Relaxed crystal structures

Na2NiAlF7 (Imma), relaxed in r2SCAN+U:
{"group": "Imma", "cell": {"a": 7.028, "b": 10.033, "c": 7.324}, "sites": [["Na", "4a", 0, 0, 0], ["Na", "4c", 0.25, 0.25, 0.25], ["Ni", "4d", 0.25, 0.25, 0.75], ["Al", "4b", 0, 0, 0.5], ["F", "4e", 0, 0.25, 0.8735], ["F", "8h", 0, 0.0841, 0.2782], ["F", "16j", 0.187, 0.1123, 0.5652]]}

K2NaNiF6 (I4/mmm), relaxed in r2SCAN+U:
{"group": "I4/mmm", "cell": {"a": 5.693, "c": 8.384}, "sites": [["K", "4d", 0, 0.5, 0.25], ["Na", "2b", 0, 0, 0.5], ["Ni", "2a", 0, 0, 0], ["F", "8h", 0.2253, 0.2253, 0], ["F", "4e", 0, 0, 0.2376]]}

CsNiF4 (P4/mbm), relaxed in r2SCAN+U:
{"group": "P4/mbm", "cell": {"a": 5.51, "c": 6.227}, "sites": [["Cs", "2b", 0, 0, 0.5], ["Ni", "2d", 0, 0.5, 0], ["F", "4g", 0.2356, 0.7356, 0], ["F", "4f", 0, 0.5, 0.2869]]}

NiAlF6 (P21/c), relaxed in r2SCAN+U:
{"group": "P2_1/c", "cell": {"a": 6.962, "b": 4.798, "c": 5.106, "beta": 93.27}, "sites": [["Ni", "2a", 0, 0, 0], ["Al", "2b", 0.5, 0, 0], ["F", "4e", 0.0653, 0.1905, 0.3318], ["F", "4e", 0.2531, 0.8791, -0.0039], ["F", "4e", 0.4463, 0.2876, 0.2118]]}

Cs2PbNiF6 (Fm-3m), relaxed in r2SCAN+U:
{"group": "Fm-3m", "cell": {"a": 8.955}, "sites": [["Cs", "8c", 0.25, 0.25, 0.25], ["Pb", "4b", 0.5, 0.5, 0.5], ["Ni", "4a", 0, 0, 0], ["F", "24e", 0.2271, 0, 0]]}

Cs2NiSnF6 (Fm-3m), relaxed in r2SCAN+U:
{"group": "Fm-3m", "cell": {"a": 8.879}, "sites": [["Cs", "8c", 0.25, 0.25, 0.25], ["Sn", "4b", 0.5, 0.5, 0.5], ["Ni", "4a", 0, 0, 0], ["F", "24e", 0.23, 0, 0]]}

CsNiF3 (P63/mmc), relaxed in r2SCAN+U:
{"group": "P6_3/mmc", "cell": {"a": 6.24, "c": 5.216}, "sites": [["Cs", "2d", "1/3", "2/3", 0.75], ["Ni", "2a", 0, 0, 0], ["F", "6h", 0.1422, 0.2844, 0.25]]}

Li2Ni3F8 (Pmna), relaxed in r2SCAN+U:
{"group": "Pmna", "cell": {"a": 5.885, "b": 8.766, "c": 5.574}, "sites": [["Li", "2c", 0.5, 0.5, 0], ["Li", "2d", 0, 0.5, 0], ["Ni", "2a", 0, 0, 0], ["Ni", "4g", 0.25, 0.2523, 0.25], ["F", "4g", 0.25, 0.0245, 0.25], ["F", "4g", 0.25, 0.4813, 0.25], ["F", "4h", 0, 0.2354, 0.0039], ["F", "4h", 0, 0.2727, 0.4809]]}

CaNiF5 (C2/c), relaxed in r2SCAN+U:
{"group": "C2/c", "cell": {"a": 8.873, "b": 6.215, "c": 7.709, "beta": 116.04}, "sites": [["Ca", "4e", 0, 0.5496, 0.25], ["Ni", "4a", 0, 0, 0], ["F", "4e", 0, 0.9228, 0.25], ["F", "8f", -0.0108, 0.2934, 0.0279], ["F", "8f", 0.2226, 1.0165, 0.1149]]}

CdNiF5 (C2/c), relaxed in r2SCAN+U:
{"group": "C2/c", "cell": {"a": 8.815, "b": 6.152, "c": 7.638, "beta": 116.48}, "sites": [["Cd", "4e", 0, 0.5484, 0.25], ["Ni", "4a", 0, 0, 0], ["F", "4e", 0, 0.9162, 0.25], ["F", "8f", -0.0254, 0.2947, 0.0247], ["F", "8f", 0.2243, 1.036, 0.1232]]}

CdNiF5 (C2/c), relaxed in r2SCAN+U:
{"group": "C2/c", "cell": {"a": 7.363, "b": 7.62, "c": 7.292, "beta": 118.73}, "sites": [["Ni", "4a", 0, 0, 0], ["Cd", "4b", 0, 0.5, 0], ["F", "4e", 0, 0.0768, 0.25], ["F", "8f", 0.2952, 0.9684, 0.151], ["F", "8f", 0.0366, 0.2215, 0.9518]]}

ZnNiF5 (C2/c), relaxed in r2SCAN+U:
{"group": "C2/c", "cell": {"a": 7.233, "b": 7.205, "c": 6.909, "beta": 118.16}, "sites": [["Ni", "4a", 0, 0, 0], ["Zn", "4b", 0, 0.5, 0], ["F", "4e", 0, 0.0856, 0.25], ["F", "8f", 0.307, 0.9711, 0.1585], ["F", "8f", 0.0297, 0.238, 0.9491]]}

CdNiF5 (C2/c), relaxed in HSE06:
{"group": "C2/c", "cell": {"a": 7.434, "b": 7.724, "c": 7.355, "beta": 119.14}, "sites": [["Ni", "4a", 0, 0, 0], ["Cd", "4b", 0, 0.5, 0], ["F", "4e", 0, 0.0657, 0.25], ["F", "8f", 0.2942, 0.9775, 0.1491], ["F", "8f", 0.0252, 0.2204, 0.9552]]}

CsZnNiF6 (Imma), relaxed in r2SCAN:
{"group": "Imma", "cell": {"a": 7.108, "b": 7.464, "c": 10.055}, "sites": [["Cs", "4e", 0, 0.25, 0.63], ["Ni", "4a", 0, 0, 0], ["Zn", "4c", 0.25, 0.25, 0.25], ["F", "4e", 0, 0.25, 0.937], ["F", "4e", 0, 0.25, 0.3286], ["F", "16j", 0.1828, 0.0479, 0.1215]]}

CsNi2F6 (Fd-3m), relaxed in r2SCAN+U:
{"group": "Fd-3m", "origin": 2, "cell": {"a": 10.156}, "sites": [["Cs", "8a", 0.125, 0.125, 0.125], ["Ni", "16d", 0.5, 0.5, 0.5], ["F", "48f", 0.4319, 0.125, 0.125]]}

CdNiF5 (P-1), relaxed in r2SCAN+U:
{"group": "P-1", "cell": {"a": 5.265, "b": 7.482, "c": 10.262, "alpha": 101.14, "beta": 101.12, "gamma": 110.72}, "sites": [["Cd", "2i", 0.2152, 0.2469, 0.7742], ["Cd", "2i", 0.2763, 0.7516, 0.7241], ["Ni", "1a", 0, 0, 0], ["Ni", "1c", 0, 0.5, 0], ["Ni", "1f", 0.5, 0, 0.5], ["Ni", "1h", 0.5, 0.5, 0.5], ["F", "2i", 0.0472, 0.7813, 0.0701], ["F", "2i", 0.1081, 0.5261, 0.8411], ["F", "2i", 0.1508, 0.9496, 0.4033], ["F", "2i", 0.2112, 0.9884, 0.8752], ["F", "2i", 0.1729, 0.3328, 0.3757], ["F", "2i", 0.3366, 0.4563, 0.6414], ["F", "2i", 0.3127, 0.1742, 0.1308], ["F", "2i", 0.3682, 0.7207, 0.5118], ["F", "2i", 0.3586, 0.5651, 0.0904], ["F", "2i", 0.4093, 0.0538, 0.6646]]}
